Relaxed structures from a DFT study of interstitial H near the interface of SiO2 on the polar faces of GaN

They can include metastable forms and reference structures, such as a clean host or a free molecule. Learned potentials proposed many of the starting structures, and made any amorphous part.

A periodic cell (Ga158H13N150O146Si66, charge +1), relaxed in HSE06:
533
Lattice="11.0371 11.4701 0 -11.9201 11.4701 0 0.483 -0.349 25.1699" pbc="T T T"
N -9.168 8.856 0.439
N 2.304 8.868 0.431
N -3.017 7.216 0.509
N -3.468 18.702 0.504
N -6.884 11.125 0.612
N 4.607 11.129 0.63
N -2.097 4.191 0.697
N 3.225 5.752 0.708
N 0.116 6.497 0.705
N -6.065 8.016 0.693
N 5.418 8.056 0.67
N -2.537 15.673 0.701
N -5.672 16.369 0.741
N 5.81 16.354 0.743
N 2.785 17.209 0.722
N -0.319 17.96 0.722
N 1.01 3.481 0.847
N -0.768 9.579 0.823
N 1.447 11.94 0.841
N -1.204 21.044 0.833
N -1.163 1.193 0.907
N -3.76 10.363 0.851
N 7.726 10.37 0.857
N -10.026 11.941 0.851
N -1.612 12.675 0.907
N -4.724 13.411 0.901
N 6.759 13.401 0.911
N 0.57 14.948 0.853
N -7.809 14.204 0.964
N 3.672 14.2 0.973
Ga -7.401 9.357 1.223
Ga 4.061 9.364 1.248
Ga -3.464 5.442 1.264
Ga 1.872 7.068 1.268
Ga -1.229 7.75 1.258
Ga -4.282 8.556 1.33
Ga 7.215 8.565 1.345
Ga -10.439 10.098 1.321
Ga 1.019 10.107 1.33
Ga -3.905 16.917 1.268
Ga 1.445 18.542 1.269
Ga -1.653 19.217 1.262
Ga -2.493 2.443 1.443
Ga 2.763 4.003 1.435
Ga -0.357 4.751 1.359
Ga 4.996 6.207 1.376
Ga -5.163 11.596 1.392
Ga 6.337 11.602 1.437
Ga -8.199 12.363 1.36
Ga 3.264 12.376 1.376
Ga -2.946 13.92 1.441
Ga 2.322 15.477 1.445
Ga -0.794 16.222 1.369
Ga 4.559 17.679 1.375
Ga 0.568 1.713 1.5
Ga -2.029 10.904 1.497
Ga 9.47 10.9 1.508
Ga 0.115 13.187 1.501
Ga -6.042 14.669 1.526
Ga 5.44 14.668 1.536
N 1.896 7.059 3.242
N -1.229 7.786 3.24
N -7.387 9.326 3.22
N 4.089 9.329 3.22
N 1.457 18.525 3.249
N -1.671 19.255 3.244
N -0.333 4.736 3.313
N -3.42 5.504 3.251
N -6.493 6.263 3.312
N 4.985 6.274 3.304
N -4.29 8.544 3.279
N 7.188 8.547 3.283
N -10.455 10.079 3.28
N 1.021 10.08 3.28
N -5.17 11.602 3.347
N -8.242 12.371 3.334
N 3.235 12.367 3.338
N -0.775 16.203 3.321
N -3.863 16.98 3.251
N 0.582 1.688 3.417
N -2.526 2.446 3.39
N 2.766 3.991 3.363
N -2.063 10.856 3.416
N 9.418 10.854 3.423
N 6.311 11.599 3.368
N 0.14 13.156 3.417
N -2.971 13.921 3.389
N -6.054 14.676 3.435
N 5.426 14.668 3.443
N 2.324 15.455 3.373
Ga 3.213 5.781 3.948
Ga 0.116 6.532 3.905
Ga -2.974 7.269 3.936
Ga -6.066 8.057 3.924
Ga 5.414 8.059 3.933
Ga -9.129 8.824 3.933
Ga 2.342 8.824 3.936
Ga -0.742 9.55 3.949
Ga -0.32 18.001 3.907
Ga -3.411 18.739 3.943
Ga -1.188 1.18 4.03
Ga 0.998 3.485 3.995
Ga -2.104 4.251 3.963
Ga -5.163 5.008 3.983
Ga -3.846 10.324 3.972
Ga 7.642 10.322 3.989
Ga -6.936 11.087 3.962
Ga 4.54 11.09 3.977
Ga -10.009 11.856 3.967
Ga 1.464 11.857 3.973
Ga -1.635 12.651 4.026
Ga -4.732 13.381 4.01
Ga 6.752 13.387 4.022
Ga -7.838 14.16 4.003
Ga 3.641 14.162 4.011
Ga 0.556 14.953 4
Ga -2.547 15.721 3.965
Ga -5.605 16.479 3.98
Ga 2.774 17.25 3.951
Ga -1.174 21.018 3.952
N 0.996 3.468 5.923
N -2.108 4.25 5.91
N -5.175 5.007 5.926
N 3.228 5.77 5.888
N 0.126 6.527 5.872
N -2.974 7.28 5.896
N -6.054 8.053 5.893
N 5.424 8.056 5.894
N -9.129 8.832 5.891
N 2.35 8.833 5.89
N -0.732 9.561 5.896
N -3.844 10.327 5.923
N 7.635 10.326 5.933
N -6.935 11.094 5.922
N 4.543 11.093 5.928
N -10.026 11.856 5.916
N 1.452 11.855 5.919
N -4.748 13.392 5.942
N -7.844 14.17 5.948
N 0.554 14.936 5.927
N -2.552 15.722 5.911
N -5.618 16.48 5.922
N 2.786 17.237 5.894
N -0.316 17.997 5.875
N -3.416 18.752 5.899
N -1.173 21.03 5.9
N -1.635 12.638 5.968
N 9.844 12.638 5.971
N 6.732 13.391 5.95
N 3.634 14.167 5.954
Ga -0.332 4.736 6.529
Ga 1.904 7.042 6.504
Ga -1.21 7.795 6.536
Ga -2.066 10.823 6.544
Ga 9.418 10.823 6.549
Ga -2.983 13.928 6.536
Ga 8.499 13.928 6.54
Ga -0.774 16.206 6.531
Ga 1.464 18.512 6.505
Ga -1.649 19.264 6.538
Ga 0.596 1.678 6.565
Ga 2.749 4 6.553
Ga -3.426 5.514 6.591
Ga 4.982 6.276 6.572
Ga 7.188 8.55 6.574
Ga -4.292 8.55 6.567
Ga -7.367 9.314 6.572
Ga 4.11 9.314 6.578
Ga 1.012 10.085 6.576
Ga -5.166 11.603 6.565
Ga 6.314 11.604 6.573
Ga -8.27 12.367 6.553
Ga 3.206 12.368 6.561
Ga 0.15 13.147 6.568
Ga -6.064 14.692 6.553
Ga 5.415 14.693 6.559
Ga 2.306 15.47 6.557
Ga -3.869 16.984 6.592
Ga 4.541 17.746 6.572
Ga 0.575 21.555 6.574
N 1.926 7.046 8.428
N 1.484 18.516 8.43
N 0.606 1.669 8.518
N 2.716 4.012 8.491
N -0.34 4.716 8.469
N 4.987 6.273 8.53
N -1.218 7.798 8.486
N -4.282 8.556 8.529
N 7.196 8.556 8.533
N -7.353 9.315 8.544
N 4.125 9.315 8.547
N 1.014 10.091 8.547
N -2.045 10.81 8.49
N 9.434 10.81 8.494
N -5.157 11.609 8.518
N 6.321 11.609 8.524
N -8.279 12.372 8.501
N 3.199 12.371 8.506
N 0.164 13.138 8.52
N -3 13.925 8.46
N 8.479 13.925 8.463
N -6.078 14.701 8.497
N 5.401 14.7 8.502
N 2.274 15.481 8.494
N -0.782 16.185 8.471
N 4.546 17.742 8.532
N -1.659 19.268 8.488
N 0.573 21.562 8.547
N -3.448 5.509 8.552
N -3.89 16.98 8.552
Ga 0.156 6.52 8.998
Ga -1.654 12.643 9.009
Ga 9.827 12.644 9.011
Ga -0.285 17.99 9
Ga -2.108 4.222 9.127
Ga 2.33 8.795 9.14
Ga -6.934 11.133 9.118
Ga 4.544 11.133 9.124
Ga -4.758 13.418 9.124
Ga 6.721 13.42 9.129
Ga -7.872 14.199 9.056
Ga 3.606 14.199 9.06
Ga -2.55 15.691 9.126
Ga 1.89 20.266 9.138
Ga 0.974 3.461 9.182
Ga 3.213 5.773 9.173
Ga -2.969 7.283 9.195
Ga -6.019 8.025 9.201
Ga 5.46 8.024 9.205
Ga -0.733 9.543 9.204
Ga -3.807 10.341 9.161
Ga 7.673 10.341 9.164
Ga -10.014 11.866 9.223
Ga 1.463 11.865 9.227
Ga 0.532 14.93 9.184
Ga -5.658 16.455 9.238
Ga 5.821 16.456 9.24
Ga 2.771 17.243 9.175
Ga -3.409 18.753 9.196
Ga -1.172 21.013 9.206
N 0.219 6.521 10.862
N -1.689 12.654 10.884
N 9.791 12.655 10.885
N -7.935 14.229 10.938
N 3.543 14.229 10.941
N -0.223 17.99 10.864
N -2.125 4.207 11.062
N 3.225 5.766 11.095
N 2.372 8.801 11.086
N -3.739 10.368 11.106
N 7.74 10.369 11.108
N -6.946 11.151 11.098
N 4.532 11.15 11.103
N -4.798 13.426 11.069
N 6.681 13.428 11.074
N -2.568 15.677 11.063
N 2.782 17.236 11.096
N 1.93 20.272 11.085
N 0.894 3.43 11.201
N -2.972 7.27 11.17
N -5.997 8.052 11.218
N 5.482 8.052 11.22
N -0.69 9.486 11.241
N 0.452 14.899 11.204
N -5.707 16.426 11.249
N -3.413 18.741 11.17
N -1.13 20.956 11.242
N -9.992 11.876 11.277
N 1.486 11.875 11.281
N 5.772 16.427 11.251
Ga -7.352 9.341 11.462
Ga 4.126 9.341 11.464
Ga -0.378 4.844 11.599
Ga -0.821 16.313 11.601
Ga 0.433 1.574 11.692
Ga -1.134 7.596 11.662
Ga -1.942 10.908 11.667
Ga 9.538 10.909 11.668
Ga -5.123 11.63 11.689
Ga 6.356 11.631 11.69
Ga -8.174 12.518 11.724
Ga 3.303 12.518 11.729
Ga -0.01 13.043 11.694
Ga -3.001 13.884 11.653
Ga 8.479 13.886 11.655
Ga -6.203 14.589 11.715
Ga 5.274 14.59 11.717
Ga -1.575 19.066 11.663
Ga 2.714 3.998 11.78
Ga -3.462 5.45 11.767
Ga 1.891 6.999 11.775
Ga 2.271 15.469 11.782
Ga -3.904 16.92 11.766
Ga 1.449 18.471 11.776
Ga -4.211 8.621 11.876
Ga 7.27 8.621 11.876
Ga 1.092 10.032 11.916
Ga 0.653 21.504 11.916
Ga 4.91 6.268 11.956
Ga 4.467 17.74 11.956
O -0.857 6.045 13.05
O -1.3 17.511 13.053
O -0.963 11.804 13.17
O 10.519 11.805 13.17
O -7.04 13.527 13.197
O 4.425 13.522 13.201
H 2.722 3.932 13.309
H 1.672 6.934 13.289
H 2.281 15.4 13.311
H 1.225 18.409 13.289
O -5.277 11.312 13.428
O 6.205 11.317 13.431
O -2.976 13.464 13.415
O 8.507 13.466 13.417
O -3.293 5.301 13.556
O -3.742 16.785 13.556
O -4.079 8.95 13.666
O 7.404 8.953 13.665
O -10.005 9.769 13.661
O 1.467 9.753 13.661
O 4.78 6.388 13.781
O 4.334 17.863 13.78
Si -1.875 5.576 14.241
Si -2.098 12.402 14.238
Si 9.387 12.403 14.238
Si -2.323 17.049 14.243
Si -4.407 10.366 14.386
Si 7.078 10.369 14.384
O -2.981 11.126 14.726
O 8.501 11.128 14.728
Si -6.969 13.888 14.804
Si 4.498 13.891 14.805
O 3.136 8.056 14.939
Si 2.374 9.479 14.947
O -5.869 15.097 14.89
O 5.598 15.099 14.88
O 2.687 19.533 14.933
O -1.33 4.251 14.96
Si -9.105 9.489 14.951
O -7.932 10.619 14.969
O 3.546 10.612 14.954
O -1.793 15.719 14.967
Si 3.921 6.658 15.12
Si 3.472 18.135 15.118
O 2.814 5.467 15.313
O -1.868 6.816 15.28
O -8.421 14.37 15.321
O 3.051 14.375 15.335
O 2.367 16.942 15.308
O -2.306 18.289 15.283
O -0.896 1.679 15.455
O -1.344 13.149 15.455
O 0.976 3.493 15.697
O -5.371 10.246 15.697
O 6.11 10.245 15.692
O -6.505 12.659 15.729
O 4.963 12.657 15.728
O 0.524 14.967 15.674
Si -0.591 3.2 15.932
Si 2.489 4.008 15.925
Si -1.04 14.671 15.93
Si 2.033 15.487 15.923
O -4.125 5.833 16.032
Si -6.74 11.071 15.972
Si 4.738 11.066 15.955
O -4.549 17.288 16.048
Si -5.147 15.764 16.18
Si 6.319 15.778 16.165
O 1.519 9.573 16.303
O 1.073 21.052 16.303
Si -2.974 6.93 16.439
Si -3.404 18.395 16.449
O -6.709 6.765 16.533
O 4.782 6.757 16.535
O -3.3 8.507 16.664
O 8.178 8.499 16.678
O -4.025 14.744 16.721
O 7.45 14.765 16.7
O -0.993 9.857 16.861
O -1.437 21.324 16.86
O -6.296 15.894 17.319
O 5.171 15.901 17.305
O -1.144 3.337 17.467
O 2.638 4.101 17.509
Si -2.471 9.636 17.493
Si 0.478 9.578 17.505
Si 9.009 9.634 17.496
O -7.228 10.796 17.488
O 4.248 10.778 17.471
O -1.577 14.805 17.47
O 2.151 15.588 17.509
Si 0.036 21.055 17.51
O -3.379 10.959 17.691
O 8.092 10.953 17.686
Si 5.269 5.917 17.856
O -2.382 6.453 17.866
Si 4.813 17.392 17.851
O -2.808 17.924 17.877
Si -2.672 3.196 18.04
Si -3.102 14.656 18.055
O 0.525 8.153 18.299
O 0.083 19.627 18.297
O -10.6 10.784 18.54
O 0.895 10.772 18.54
O -4.894 6.413 18.689
O 6.597 6.412 18.697
O -3.343 13.274 18.837
O 8.107 13.281 18.811
Si 2.749 4.848 18.913
O 4.059 5.809 18.919
Si 2.287 16.328 18.916
O 3.605 17.275 18.913
O -2.108 9.186 19.012
O 9.374 9.2 19.021
Si -7.042 11.28 19.019
Si 4.43 11.28 18.991
Si -3.916 11.776 18.998
Si 7.556 11.779 18.986
O -3.134 4.348 19.091
Si -3.362 5.954 19.058
O -3.561 15.817 19.101
Si -3.789 17.422 19.067
O 1.455 5.781 19.194
O -5.504 11.739 19.159
O 5.967 11.721 19.162
O 3.531 12.606 19.237
O 1.002 17.261 19.226
O -7.935 12.611 19.275
Si 0.972 7.27 19.58
Si 0.542 18.768 19.593
O 2.451 15.104 19.942
O 2.9 3.641 19.953
O -7.454 10.038 20.004
O 4.008 10.039 19.992
Si -10.732 11.319 20.067
Si 0.731 11.315 20.059
O 1.822 19.506 20.24
O 1.645 1.386 20.287
O 2.25 8.013 20.251
O -3.339 11.065 20.343
O 8.145 11.092 20.337
O 1.209 12.842 20.288
Si 2.682 13.549 20.253
Si -8.796 13.553 20.279
Si -2.059 10.09 20.359
Si 9.423 10.114 20.363
O -2.893 6.606 20.453
O -0.798 11.092 20.49
O 10.693 11.094 20.511
O -3.326 18.081 20.463
O -0.26 7.111 20.639
O -0.702 18.633 20.649
Si -8.608 9.364 20.935
Si 2.837 9.364 20.889
O -9.798 10.45 21.051
O 1.653 10.431 21.056
Si -1.722 7.348 21.286
Si -2.166 18.851 21.287
O -2 8.934 21.471
O -2.487 20.429 21.482
O 3.549 13.623 21.615
O -7.958 13.652 21.656
O -6.566 11.509 22.35
O 3.288 8.918 22.441
O 4.86 11.46 22.409
O -8.231 8.919 22.461
O -1.824 6.752 22.818
H 4.687 8.927 22.796
Si -7.091 12.946 22.799
Si 4.373 12.945 22.797
O -2.273 18.281 22.83
O 5.566 8.963 23.333
O -5.75 8.956 23.425
O 4.945 4.52 23.494
O -0.418 4.588 23.54
O 2.337 5.064 23.549
O 1.151 7.649 23.486
O 4.479 15.912 23.521
O -0.871 16.098 23.537
O 0.696 19.117 23.522
O -1.684 2.214 23.627
O -3.114 4.383 23.626
O 6.962 6.568 23.624
O -5.888 13.725 23.565
O -2.138 13.726 23.617
O 5.608 13.677 23.556
O -3.554 15.918 23.648
O 1.897 16.504 23.572
O 1.122 1.171 23.739
O -4.493 6.562 23.662
O 0.662 12.647 23.734
O 4.279 6.932 23.801
O -3.158 8.643 23.831
O 8.159 8.641 23.843
Si 2.288 8.705 23.799
O 1.708 10.219 23.836
O 9.912 10.616 23.843
Ga -5.875 10.696 23.789
O -1.572 10.659 23.84
O -4.133 11.227 23.822
O 7.361 11.203 23.792
O 3.853 18.363 23.801
Si 1.864 20.169 23.78
Ga 0.76 5.896 23.919
Si -2.946 7.061 23.941
O -9.813 10.199 23.879
Ga 5.618 10.82 23.893
O -8.222 12.516 23.948
O 3.231 12.564 23.947
Ga 0.341 17.371 23.932
Si -3.403 18.531 23.943
Si -1.683 3.756 24.043
Si -2.125 15.262 24.049
Ga -5.31 15.466 23.96
Ga 6.168 15.458 23.964
Ga -0.616 0.871 24.105
Si 3.78 5.387 24.088
Si 5.748 7.523 24.116
Si -5.734 7.553 24.094
Ga -1.084 12.375 24.104
Si 3.346 16.842 24.097
Si -3.036 10.172 24.255
Si 8.45 10.158 24.268
Si -9.597 11.746 24.263
Si 1.869 11.769 24.258
H 1.501 3.07 24.996
H -0.354 9.358 24.98
H -4.268 13.021 25.047
H 1.066 14.552 25.002
H -0.771 20.816 24.989
H 7.221 13.025 25.057
H -7.248 13.863 25.12
H 4.222 13.871 25.129
